Relaxed crystal structures

Ca3Cd8 (Immm), relaxed in r2SCAN:
{"group": "Immm", "cell": {"a": 3.603, "b": 4.924, "c": 30.94}, "sites": [["Ca", "2a", 0, 0, 0], ["Ca", "4j", 0.5, 0, 0.36], ["Cd", "4i", 0, 0, 0.2647], ["Cd", "4i", 0, 0, 0.4535], ["Cd", "4j", 0.5, 0, 0.0926], ["Cd", "4j", 0.5, 0, 0.1849]]}

CaY2Cu2 (P4/mbm), relaxed in r2SCAN:
{"group": "P4/mbm", "cell": {"a": 7.938, "c": 3.851}, "sites": [["Ca", "2a", 0, 0, 0], ["Y", "4h", 0.1576, 0.6576, 0.5], ["Cu", "4g", 0.3804, 0.8804, 0]]}

CaY4Cu4Zn (P4/m), relaxed in r2SCAN:
{"group": "P4/m", "cell": {"a": 7.82, "c": 3.497}, "sites": [["Ca", "1a", 0, 0, 0], ["Y", "4j", 0.3871, 0.1966, 0], ["Cu", "4k", 0.1055, 0.3309, 0.5], ["Zn", "1d", 0.5, 0.5, 0.5]]}

CaBe5 (P6/mmm), relaxed in PBEsol:
{"group": "P6/mmm", "cell": {"a": 4.701, "c": 3.635}, "sites": [["Ca", "1a", 0, 0, 0], ["Be", "2c", "1/3", "2/3", 0], ["Be", "3g", 0.5, 0, 0.5]]}

CaCuAl (Imma), relaxed in r2SCAN:
{"group": "Imma", "cell": {"a": 5.546, "b": 5.459, "c": 7.498}, "sites": [["Ca", "4e", 0, 0.25, 0.1207], ["Al", "4b", 0, 0, 0.5], ["Cu", "4d", 0.25, 0.25, 0.75]]}

CaCu2Be2Si (Cmmm), relaxed in PBEsol:
{"group": "Cmmm", "cell": {"a": 5.039, "b": 8.433, "c": 3.714}, "sites": [["Ca", "2a", 0, 0, 0], ["Be", "4i", 0, 0.3315, 0], ["Si", "2c", 0.5, 0, 0.5], ["Cu", "4f", 0.25, 0.25, 0.5]]}

Ca2Cu3Be4Al3 (Cmmm), relaxed in r2SCAN:
{"group": "Cmmm", "cell": {"a": 5.211, "b": 8.657, "c": 7.794}, "sites": [["Ca", "4k", 0, 0, 0.2551], ["Be", "8n", 0, 0.3399, 0.2531], ["Cu", "2b", 0.5, 0, 0], ["Al", "4e", 0.25, 0.25, 0], ["Al", "2c", 0.5, 0, 0.5], ["Cu", "4f", 0.25, 0.25, 0.5]]}

CaCu3AlSi (P2/m), relaxed in r2SCAN:
{"group": "P2/m", "cell": {"a": 5.176, "b": 4.03, "c": 5.087, "beta": 119.96}, "sites": [["Ca", "1a", 0, 0, 0], ["Cu", "2m", 0.341, 0, 0.6798], ["Si", "1e", 0.5, 0.5, 0], ["Al", "1f", 0, 0.5, 0.5], ["Cu", "1h", 0.5, 0.5, 0.5]]}

CaLaCu3Si (Cmmm), relaxed in r2SCAN:
{"group": "Cmmm", "cell": {"a": 8.362, "b": 14.21, "c": 4.173}, "sites": [["Ca", "2a", 0, 0, 0], ["Ca", "2b", 0.5, 0, 0], ["La", "4e", 0.25, 0.25, 0], ["Si", "4j", 0, 0.3346, 0.5], ["Cu", "4j", 0, 0.1673, 0.5], ["Cu", "8q", 0.2553, 0.0843, 0.5]]}

Ca3Cu4Si2 (Cmmm), relaxed in PBEsol:
{"group": "Cmmm", "cell": {"a": 6.998, "b": 12.394, "c": 4.001}, "sites": [["Ca", "2a", 0, 0, 0], ["Ca", "4i", 0, 0.3327, 0], ["Si", "4h", 0.3345, 0, 0.5], ["Cu", "8q", 0.1715, 0.1635, 0.5]]}

CaLa2Cu2Zn4 (Cmmm), relaxed in PBEsol:
{"group": "Cmmm", "cell": {"a": 7.694, "b": 13.038, "c": 3.749}, "sites": [["Ca", "2a", 0, 0, 0], ["La", "4i", 0, 0.3444, 0], ["Cu", "4h", 0.331, 0, 0.5], ["Zn", "8q", 0.1639, 0.1654, 0.5]]}

CaLa2Cu2Be4 (Cmmm), relaxed in r2SCAN:
{"group": "Cmmm", "cell": {"a": 7.237, "b": 12.185, "c": 3.963}, "sites": [["Ca", "2a", 0, 0, 0], ["La", "4i", 0, 0.3379, 0], ["Cu", "4h", 0.3129, 0, 0.5], ["Be", "8q", 0.1576, 0.1705, 0.5]]}

CaCuGa (Pnma), relaxed in PBEsol:
{"group": "Pnma", "cell": {"a": 7.092, "b": 4.392, "c": 7.259}, "sites": [["Ca", "4c", 0.0104, 0.25, 0.6914], ["Cu", "4c", 0.3088, 0.25, 0.4054], ["Ga", "4c", 0.1738, 0.25, 0.0811]]}
